Relaxed surfaces of Yb2NiZnSn2 (Pmc21)

Miller indices refer to the conventional cell with roughly a = 4.6 Å, b = 7.8 Å, c = 7.3 Å. A slab's termination, or an adsorbate's site, needn't be the most stable one. Unless it was free, the lattice is the bulk crystal's, which may come from another functional.

A (011) slab with H added as an adsorbate (1 H, 8 Ni, 16 Sn, 16 Yb and 8 Zn atoms), relaxed in r2SCAN with the first 24 atoms held:
49
Lattice="9.0908 0 0 0 10.6358 0 0 0 23.7516" pbc="T T F"
Sn 0 3.82 6.417
Sn 4.545 3.82 6.417
Yb 0 0.542 6.491
Yb 4.545 0.542 6.491
Yb 2.273 5.945 6.518
Yb 6.818 5.945 6.518
Zn 2.273 9.168 6.514
Zn 6.818 9.168 6.514
Zn 2.273 2.774 7.318
Zn 6.818 2.774 7.318
Sn 0 8.019 7.411
Sn 4.545 8.019 7.411
Ni 0 5.659 8.54
Ni 4.545 5.659 8.54
Sn 2.273 0.388 8.627
Sn 6.818 0.388 8.627
Ni 0 10.055 9.399
Ni 4.545 10.055 9.399
Yb 0 2.555 9.486
Yb 4.545 2.555 9.486
Sn 2.273 4.82 9.452
Sn 6.818 4.82 9.452
Yb 2.273 7.975 9.577
Yb 6.818 7.975 9.577
Yb 4.545 5.622 11.649
Yb 2.262 0.319 11.73
Yb 6.829 0.319 11.73
Yb 0 5.563 11.671
Sn 0 8.828 11.716
Sn 4.545 8.848 11.714
Zn 2.331 3.491 11.839
Zn 6.759 3.491 11.839
Sn 0 2.35 12.621
Zn 2.269 7.735 12.7
Zn 6.822 7.735 12.7
Sn 4.545 2.246 12.808
Ni 0 10.615 13.747
Ni 4.545 10.518 13.795
Ni 4.545 4.401 14.105
Sn 2.248 5.404 14.093
Sn 6.843 5.405 14.093
Ni 0 4.272 14.456
Yb 4.545 7.61 14.749
Sn 2.253 9.791 14.732
Sn 6.838 9.791 14.732
Yb 0 7.588 14.775
Yb 2.086 2.326 14.891
Yb 7.005 2.326 14.891
H 0.001 3.208 15.632

A (011) slab with H added as an adsorbate (1 H, 8 Ni, 16 Sn, 16 Yb and 8 Zn atoms), relaxed in r2SCAN with the first 24 atoms held:
49
Lattice="9.0908 0 0 0 10.6358 0 0 0 23.7516" pbc="T T F"
Yb 2.273 2.334 6.387
Yb 6.818 2.334 6.387
Yb 0 7.64 6.477
Yb 4.545 7.64 6.477
Sn 2.273 9.805 6.475
Sn 6.818 9.805 6.475
Ni 0 4.412 7.028
Ni 4.545 4.412 7.028
Sn 2.273 5.439 7.085
Sn 6.818 5.439 7.085
Ni 0 10.595 7.448
Ni 4.545 10.595 7.448
Sn 0 2.347 8.48
Sn 4.545 2.347 8.48
Zn 2.273 7.755 8.538
Zn 6.818 7.755 8.538
Yb 2.273 0.29 9.469
Yb 6.818 0.29 9.469
Zn 2.273 3.434 9.468
Zn 6.818 3.434 9.468
Yb 0 5.525 9.577
Yb 4.545 5.525 9.577
Sn 0 8.817 9.553
Sn 4.545 8.817 9.553
Yb 4.555 2.537 11.746
Yb 9.081 2.537 11.746
Yb 2.273 7.972 11.716
Yb 6.818 7.956 11.662
Sn 2.273 4.824 11.789
Sn 6.818 4.821 11.797
Ni 4.57 10.014 11.875
Ni 9.066 10.014 11.875
Sn 2.273 0.439 12.485
Sn 6.818 0.401 12.625
Ni 0 5.657 12.723
Ni 4.546 5.657 12.723
Zn 2.273 2.767 13.89
Zn 6.818 2.756 13.938
Sn 4.582 8.006 13.864
Sn 9.054 8.006 13.864
Zn 2.273 9.074 14.645
Yb 2.273 5.906 14.729
Yb 6.818 5.922 14.749
Yb 0.101 0.513 14.754
Yb 4.444 0.513 14.754
Sn 0 3.796 14.82
Sn 4.545 3.797 14.82
Zn 6.818 9.214 14.785
H 2.273 10.361 15.7

A (011) slab with H added as an adsorbate (1 H, 8 Ni, 16 Sn, 16 Yb and 8 Zn atoms), relaxed in r2SCAN with the first 24 atoms held:
49
Lattice="9.0908 0 0 0 10.6358 0 0 0 23.7516" pbc="T T F"
Sn 0 3.82 6.417
Sn 4.545 3.82 6.417
Yb 0 0.542 6.491
Yb 4.545 0.542 6.491
Yb 2.273 5.945 6.518
Yb 6.818 5.945 6.518
Zn 2.273 9.168 6.514
Zn 6.818 9.168 6.514
Zn 2.273 2.774 7.318
Zn 6.818 2.774 7.318
Sn 0 8.019 7.411
Sn 4.545 8.019 7.411
Ni 0 5.659 8.54
Ni 4.545 5.659 8.54
Sn 2.273 0.388 8.627
Sn 6.818 0.388 8.627
Ni 0 10.055 9.399
Ni 4.545 10.055 9.399
Yb 0 2.555 9.486
Yb 4.545 2.555 9.486
Sn 2.273 4.82 9.452
Sn 6.818 4.82 9.452
Yb 2.273 7.975 9.577
Yb 6.818 7.975 9.577
Yb 0 5.669 11.599
Yb 2.334 0.31 11.715
Yb 6.756 0.31 11.715
Yb 4.545 5.579 11.66
Sn 4.545 8.796 11.729
Sn 0 8.927 11.791
Zn 2.271 3.514 11.861
Zn 6.82 3.514 11.861
Sn 0 2.25 12.525
Zn 2.267 7.668 12.68
Zn 6.824 7.668 12.68
Sn 4.545 2.303 12.794
Ni 4.545 10.552 13.773
Ni 0 0.095 13.987
Ni 0 4.334 13.964
Ni 4.545 4.398 14.174
Sn 2.254 5.382 14.181
Sn 6.837 5.382 14.181
Sn 2.316 9.707 14.711
Sn 6.775 9.707 14.711
Yb 2.072 2.212 14.802
Yb 7.018 2.212 14.802
Yb 4.545 7.543 14.779
Yb 0 7.59 14.76
H 0 1.019 15.248

A (011) slab with NH2 added as an adsorbate (2 H, 1 N, 8 Ni, 16 Sn, 16 Yb and 8 Zn atoms), relaxed in r2SCAN with the first 24 atoms held:
51
Lattice="9.0908 0 0 0 10.6358 0 0 0 23.7516" pbc="T T F"
Sn 0 3.82 6.417
Sn 4.545 3.82 6.417
Yb 0 0.542 6.491
Yb 4.545 0.542 6.491
Yb 2.273 5.945 6.518
Yb 6.818 5.945 6.518
Zn 2.273 9.168 6.514
Zn 6.818 9.168 6.514
Zn 2.273 2.774 7.318
Zn 6.818 2.774 7.318
Sn 0 8.019 7.411
Sn 4.545 8.019 7.411
Ni 0 5.659 8.54
Ni 4.545 5.659 8.54
Sn 2.273 0.388 8.627
Sn 6.818 0.388 8.627
Ni 0 10.055 9.399
Ni 4.545 10.055 9.399
Yb 0 2.555 9.486
Yb 4.545 2.555 9.486
Sn 2.273 4.82 9.452
Sn 6.818 4.82 9.452
Yb 2.273 7.975 9.577
Yb 6.818 7.975 9.577
Yb 0 5.666 11.572
Yb 2.342 0.33 11.732
Yb 6.749 0.33 11.732
Yb 4.545 5.58 11.674
Sn 4.545 8.805 11.705
Sn 0 8.879 11.704
Zn 2.272 3.515 11.916
Zn 6.819 3.515 11.916
Sn 0 2.217 12.548
Zn 2.261 7.744 12.697
Zn 6.829 7.744 12.697
Sn 4.545 2.307 12.957
Ni 4.545 10.503 13.775
Ni 0 10.562 13.765
Ni 0 4.389 13.875
Ni 4.545 4.464 14.217
Sn 2.261 5.439 14.155
Sn 6.83 5.439 14.155
Sn 2.264 9.794 14.733
Sn 6.827 9.794 14.733
Yb 0 7.624 14.754
Yb 4.545 7.615 14.771
Yb 1.85 2.325 15.033
Yb 7.241 2.325 15.033
N 0 2.405 16.495
H 0 1.605 17.129
H 0 3.228 17.098

A (011) slab with NH2 added as an adsorbate (2 H, 1 N, 8 Ni, 16 Sn, 16 Yb and 8 Zn atoms), relaxed in r2SCAN with the first 24 atoms held:
51
Lattice="9.0908 0 0 0 10.6358 0 0 0 23.7516" pbc="T T F"
Sn 0 3.82 6.417
Sn 4.545 3.82 6.417
Yb 0 0.542 6.491
Yb 4.545 0.542 6.491
Yb 2.273 5.945 6.518
Yb 6.818 5.945 6.518
Zn 2.273 9.168 6.514
Zn 6.818 9.168 6.514
Zn 2.273 2.774 7.318
Zn 6.818 2.774 7.318
Sn 0 8.019 7.411
Sn 4.545 8.019 7.411
Ni 0 5.659 8.54
Ni 4.545 5.659 8.54
Sn 2.273 0.388 8.627
Sn 6.818 0.388 8.627
Ni 0 10.055 9.399
Ni 4.545 10.055 9.399
Yb 0 2.555 9.486
Yb 4.545 2.555 9.486
Sn 2.273 4.82 9.452
Sn 6.818 4.82 9.452
Yb 2.273 7.975 9.577
Yb 6.818 7.975 9.577
Yb 4.545 5.62 11.643
Yb 2.262 0.316 11.729
Yb 6.828 0.316 11.729
Yb 0 5.553 11.687
Sn 0 8.823 11.714
Sn 4.545 8.842 11.715
Zn 2.328 3.494 11.845
Zn 6.763 3.494 11.845
Sn 0 2.34 12.622
Zn 2.27 7.732 12.702
Zn 6.821 7.732 12.702
Sn 4.545 2.243 12.79
Ni 0 10.606 13.738
Ni 4.545 10.52 13.792
Ni 4.545 4.4 14.093
Sn 2.244 5.406 14.098
Sn 6.847 5.406 14.098
Ni 0 4.243 14.467
Sn 2.258 9.798 14.736
Sn 6.833 9.798 14.736
Yb 0 7.605 14.768
Yb 4.545 7.609 14.755
Yb 2.137 2.348 14.895
Yb 6.954 2.348 14.895
N 0 2.85 16.005
H 0 1.822 16.097
H 0 3.227 16.95

A (011) slab with NH2 added as an adsorbate (2 H, 1 N, 8 Ni, 16 Sn, 16 Yb and 8 Zn atoms), relaxed in r2SCAN with the first 24 atoms held:
51
Lattice="9.0908 0 0 0 10.6358 0 0 0 23.7516" pbc="T T F"
Yb 2.273 2.334 6.387
Yb 6.818 2.334 6.387
Yb 0 7.64 6.477
Yb 4.545 7.64 6.477
Sn 2.273 9.805 6.475
Sn 6.818 9.805 6.475
Ni 0 4.412 7.028
Ni 4.545 4.412 7.028
Sn 2.273 5.439 7.085
Sn 6.818 5.439 7.085
Ni 0 10.595 7.448
Ni 4.545 10.595 7.448
Sn 0 2.347 8.48
Sn 4.545 2.347 8.48
Zn 2.273 7.755 8.538
Zn 6.818 7.755 8.538
Yb 2.273 0.29 9.469
Yb 6.818 0.29 9.469
Zn 2.273 3.434 9.468
Zn 6.818 3.434 9.468
Yb 0 5.525 9.577
Yb 4.545 5.525 9.577
Sn 0 8.817 9.553
Sn 4.545 8.817 9.553
Yb 2.273 7.978 11.719
Yb 6.818 7.956 11.661
Yb 4.558 2.537 11.751
Yb 9.078 2.536 11.751
Sn 2.273 4.829 11.781
Sn 6.818 4.822 11.796
Ni 4.572 10.008 11.874
Ni 9.065 10.007 11.873
Sn 2.272 0.454 12.483
Sn 6.819 0.394 12.63
Ni 4.546 5.65 12.731
Ni -0.001 5.653 12.729
Zn 2.273 2.794 13.86
Zn 6.817 2.757 13.943
Sn 4.589 7.998 13.869
Sn 9.046 7.999 13.869
Zn 2.273 9.126 14.588
Yb 2.272 5.907 14.725
Yb 0.083 0.497 14.789
Yb 4.463 0.496 14.787
Sn 0.003 3.788 14.84
Sn 4.542 3.788 14.843
Yb 6.818 5.91 14.751
Zn 6.818 9.205 14.798
N 2.266 0.003 16.013
H 2.275 1.03 16.045
H 2.266 10.318 16.977

A (011) slab (8 Ni, 16 Sn, 16 Yb and 8 Zn atoms), relaxed in r2SCAN with the first 24 atoms held:
48
Lattice="9.0908 0 0 0 10.6358 0 0 0 23.7516" pbc="T T F"
Sn 0 3.82 6.417
Sn 4.545 3.82 6.417
Yb 0 0.542 6.491
Yb 4.545 0.542 6.491
Yb 2.273 5.945 6.518
Yb 6.818 5.945 6.518
Zn 2.273 9.168 6.514
Zn 6.818 9.168 6.514
Zn 2.273 2.774 7.318
Zn 6.818 2.774 7.318
Sn 0 8.019 7.411
Sn 4.545 8.019 7.411
Ni 0 5.659 8.54
Ni 4.545 5.659 8.54
Sn 2.273 0.388 8.627
Sn 6.818 0.388 8.627
Ni 0 10.055 9.399
Ni 4.545 10.055 9.399
Yb 0 2.555 9.486
Yb 4.545 2.555 9.486
Sn 2.273 4.82 9.452
Sn 6.818 4.82 9.452
Yb 2.273 7.975 9.577
Yb 6.818 7.975 9.577
Yb 0 5.622 11.641
Yb 4.545 5.618 11.644
Yb 2.272 0.308 11.721
Yb 6.819 0.308 11.721
Sn 0 8.838 11.72
Sn 4.545 8.839 11.722
Zn 2.27 3.525 11.861
Zn 6.82 3.525 11.861
Sn 0 2.264 12.683
Sn 4.545 2.27 12.681
Zn 2.273 7.729 12.707
Zn 6.818 7.729 12.707
Ni 0 10.565 13.795
Ni 4.545 10.57 13.794
Ni 0 4.346 14.095
Ni 4.545 4.361 14.097
Sn 2.267 5.428 14.169
Sn 6.823 5.428 14.169
Sn 2.273 9.793 14.746
Sn 6.818 9.793 14.746
Yb 2.275 2.313 14.807
Yb 6.816 2.313 14.807
Yb 0 7.622 14.773
Yb 4.545 7.621 14.772
